Relaxed surfaces of Mg2ZnTe3 (Cc)

Miller indices refer to the conventional cell with roughly a = 7.8 Å, b = 13.6 Å, c = 7.8 Å, beta = 109.3°. A slab's termination, or an adsorbate's site, needn't be the most stable one. Unless it was free, the lattice is the bulk crystal's, which may come from another functional.

A (010) slab (8 Mg, 12 Te and 4 Zn atoms), relaxed in r2SCAN:
24
Lattice="7.7519 0 0 -2.5567 7.3401 0 0 0 25.7392" pbc="T T F"
Te 0.072 2.817 7.009
Te 2.562 6.359 7.06
Mg 7.484 0.206 7.776
Zn 2.275 3.902 7.796
Mg -1.179 3.616 9.35
Te 3.923 2.737 9.438
Mg 1.408 7.279 9.409
Te -1.22 6.384 9.668
Te 0.062 2.62 11.686
Mg 2.674 3.618 11.789
Te 2.738 6.437 11.77
Zn -2.476 7.299 11.85
Zn 1.4 7.299 13.889
Mg -1.202 3.618 13.95
Te -1.138 6.437 13.969
Te 3.938 2.62 14.053
Te 2.656 6.384 16.071
Te 0.047 2.737 16.301
Mg -2.468 7.279 16.33
Mg 2.696 3.616 16.389
Zn 6.151 3.902 17.943
Mg 3.608 0.206 17.964
Te 3.948 2.817 18.731
Te -1.314 6.359 18.679

A (33-1) slab (20 Mg, 30 Te and 10 Zn atoms), relaxed in r2SCAN with the first 12 atoms held:
60
Lattice="7.7883 0 0 -0.0613 21.9619 0 0 0 23.4657" pbc="T T F"
Mg 0.954 0.019 11.723
Te 0.914 2.804 11.65
Mg 3.564 3.683 11.741
Zn 6.093 18.313 11.72
Te 6.06 20.987 11.679
Te 3.518 6.472 11.804
Mg 6.166 7.344 11.751
Te 6.123 10.133 11.815
Mg 0.992 11 11.763
Te 1.063 13.785 11.754
Zn 3.581 14.653 11.762
Te 3.622 17.327 11.764
Te 3.347 17.447 7.014
Te 0.838 2.949 7.118
Te 3.625 6.533 7.072
Te 6.128 10.041 7.129
Te 0.742 13.661 7.064
Te 5.939 21.218 7.132
Mg 3.114 14.838 7.736
Mg 0.631 0.323 7.786
Mg 3.307 3.916 7.765
Zn 0.523 11.211 7.835
Mg 5.702 18.581 7.759
Zn 5.841 7.576 7.861
Zn 7.486 3.642 9.383
Mg 2.289 7.297 9.382
Te 2.213 10.08 9.442
Mg 4.865 10.963 9.432
Mg 7.457 14.622 9.442
Mg 2.282 18.285 9.434
Zn 4.894 21.945 9.432
Te 4.991 2.671 9.546
Te 7.443 6.328 9.477
Te 2.347 21.088 9.507
Te 4.813 13.748 9.585
Te 7.407 17.424 9.57
Te 4.826 13.648 13.894
Te 7.421 17.43 13.865
Te 4.881 2.814 14.033
Te 7.57 6.482 14
Te 2.353 10.003 14
Te 2.236 21.093 14.009
Mg 4.947 0.026 14.084
Mg 7.536 3.698 14.069
Zn 2.324 7.321 14.067
Zn 4.863 10.962 14.053
Mg 7.453 14.635 14.058
Mg 2.289 18.292 14.09
Zn 0.679 0.321 15.649
Zn 3.169 3.924 15.628
Mg 5.73 7.609 15.687
Mg 0.59 11.234 15.731
Mg 3.209 14.892 15.741
Mg 5.838 18.622 15.753
Te 3.353 6.409 16.312
Te 0.992 2.777 16.383
Te 5.917 10.24 16.355
Te 6.182 21.245 16.425
Te 0.808 13.841 16.454
Te 3.465 17.501 16.469

A (101) slab (20 Mg, 30 Te and 10 Zn atoms), relaxed in r2SCAN with the first 12 atoms held:
60
Lattice="12.6549 0 0 0 13.4987 0 0 0 23.4748" pbc="T T F"
Zn 3.146 1.083 11.747
Mg 9.472 1.135 11.734
Te 4.664 3.271 11.734
Te 10.992 3.478 11.734
Mg 3.144 5.615 11.734
Zn 9.474 5.667 11.747
Te 4.761 7.885 11.656
Mg 9.471 10.084 11.74
Mg 3.143 10.164 11.74
Te 11.089 12.363 11.656
Te 11.078 7.789 11.818
Te 4.75 12.459 11.818
Te 11.128 3.286 7.044
Te 4.801 3.464 7.044
Te 11.194 7.879 7.008
Te 4.866 12.369 7.008
Te 4.915 7.757 7.181
Te 11.242 12.491 7.181
Mg 3.545 1.134 7.736
Mg 9.873 5.616 7.736
Mg 3.584 10.089 7.74
Mg 9.911 10.159 7.74
Zn 9.964 1.137 7.835
Zn 3.637 5.612 7.835
Te 7.91 1.138 9.423
Mg 12.593 3.337 9.403
Mg 6.265 3.413 9.403
Te 1.582 5.611 9.423
Zn 6.272 7.842 9.433
Mg 12.594 7.878 9.401
Mg 6.266 12.37 9.401
Zn 12.599 12.406 9.433
Te 7.807 10.037 9.494
Te 1.479 10.211 9.494
Te 1.544 1.044 9.615
Te 7.871 5.705 9.615
Te 1.571 1.124 13.885
Te 7.899 5.626 13.885
Te 7.856 1.056 14.026
Te 1.529 5.693 14.026
Mg 6.258 7.877 14.046
Te 1.466 10.033 13.975
Te 7.794 10.215 13.975
Mg 12.585 12.371 14.046
Mg 6.257 3.37 14.072
Mg 12.585 3.38 14.072
Zn 12.574 7.843 14.086
Zn 6.247 12.405 14.086
Zn 9.891 1.096 15.648
Zn 3.564 5.653 15.648
Mg 3.599 1.162 15.716
Mg 9.927 5.587 15.716
Mg 3.561 10.086 15.741
Mg 9.889 10.163 15.741
Te 11.109 3.236 16.42
Te 4.782 3.514 16.42
Te 4.818 7.767 16.417
Te 11.257 7.879 16.361
Te 4.929 12.369 16.361
Te 11.146 12.481 16.417

A (13-3) slab (20 Mg, 30 Te and 10 Zn atoms), relaxed in r2SCAN with the first 12 atoms held:
60
Lattice="13.4716 0 0 -4.5019 12.7221 0 0 0 23.4801" pbc="T T F"
Te 2.845 5.509 11.642
Mg 5.108 0.819 11.742
Mg 9.577 0.78 11.719
Te -1.695 5.646 11.728
Zn 9.572 7.134 11.724
Mg 5.093 7.166 11.732
Te -1.712 11.991 11.717
Te 7.434 12.017 11.745
Zn 0.639 0.833 11.766
Te 7.412 5.584 11.839
Mg 0.63 7.197 11.759
Te 2.83 11.824 11.754
Te -1.676 11.793 7.003
Te 2.819 5.301 7.118
Te -1.743 5.524 7.062
Te 7.423 5.528 7.08
Te 7.26 11.874 7.059
Te 2.93 11.764 7.218
Mg 5.065 6.724 7.747
Zn 9.598 0.298 7.838
Mg 0.598 0.429 7.769
Mg 5.094 0.366 7.758
Mg 0.593 6.741 7.767
Zn 9.579 6.707 7.848
Te 9.574 2.352 9.429
Zn 2.831 4.005 9.408
Mg 11.816 4.032 9.403
Mg 7.356 4.056 9.43
Mg -1.671 10.372 9.384
Mg 7.327 10.399 9.413
Te 5.039 2.486 9.496
Te 9.557 8.676 9.546
Te 5.019 8.828 9.503
Te 0.676 8.857 9.508
Zn 2.858 10.404 9.468
Te 0.662 2.45 9.624
Te 0.617 2.329 13.947
Te 9.591 8.726 13.866
Te 5.211 2.496 13.978
Te 9.528 2.482 13.958
Mg 2.859 4.009 14.042
Te 0.677 8.807 14.038
Te 5.048 8.854 13.966
Mg 11.857 4.036 14.06
Zn 7.379 4.076 14.085
Mg -1.653 10.398 14.061
Zn 2.851 10.383 14.058
Mg 7.378 10.417 14.066
Zn 0.62 0.351 15.634
Zn 0.642 6.753 15.637
Mg 5.116 0.386 15.726
Mg 9.614 0.383 15.72
Mg 9.635 6.698 15.696
Mg 5.082 6.751 15.723
Te 2.862 11.696 16.339
Te 7.351 5.369 16.372
Te -1.487 5.518 16.405
Te 2.76 5.496 16.385
Te -1.732 11.886 16.404
Te 7.45 11.88 16.424

A (010) slab (12 Mg, 18 Te and 6 Zn atoms), relaxed in r2SCAN with the first 12 atoms held:
36
Lattice="7.7519 0 0 -2.5567 7.3401 0 0 0 32.4886" pbc="T T F"
Te -1.199 6.479 13.909
Zn 3.886 0.011 13.952
Te 3.87 2.671 14.005
Mg -1.277 3.672 14.004
Te 2.558 6.461 16.141
Mg 0.003 0.007 16.205
Te -0.039 2.791 16.348
Mg 2.601 3.677 16.284
Mg 3.877 0.002 18.484
Zn -1.269 3.681 18.536
Te -1.284 6.341 18.483
Te 3.956 2.809 18.579
Te -0.015 2.883 7.012
Te 2.469 6.426 7.064
Mg 7.403 0.264 7.748
Zn 2.193 3.965 7.785
Te 3.843 2.796 9.42
Mg -1.257 3.671 9.364
Mg 1.332 7.337 9.428
Te -1.302 6.445 9.639
Te -0.024 2.682 11.71
Zn -0.005 0.02 11.811
Mg 2.589 3.682 11.759
Te 2.655 6.498 11.798
Mg 7.743 0.012 20.729
Te 0.058 2.827 20.691
Zn 2.593 3.69 20.677
Te 2.574 6.352 20.779
Te 3.852 2.775 22.849
Mg 3.898 0.001 23.124
Mg -1.265 3.667 23.06
Te -1.311 6.466 23.068
Zn 7.348 0.295 24.703
Mg 2.249 3.934 24.741
Te -0.129 2.756 25.425
Te 2.583 6.553 25.477
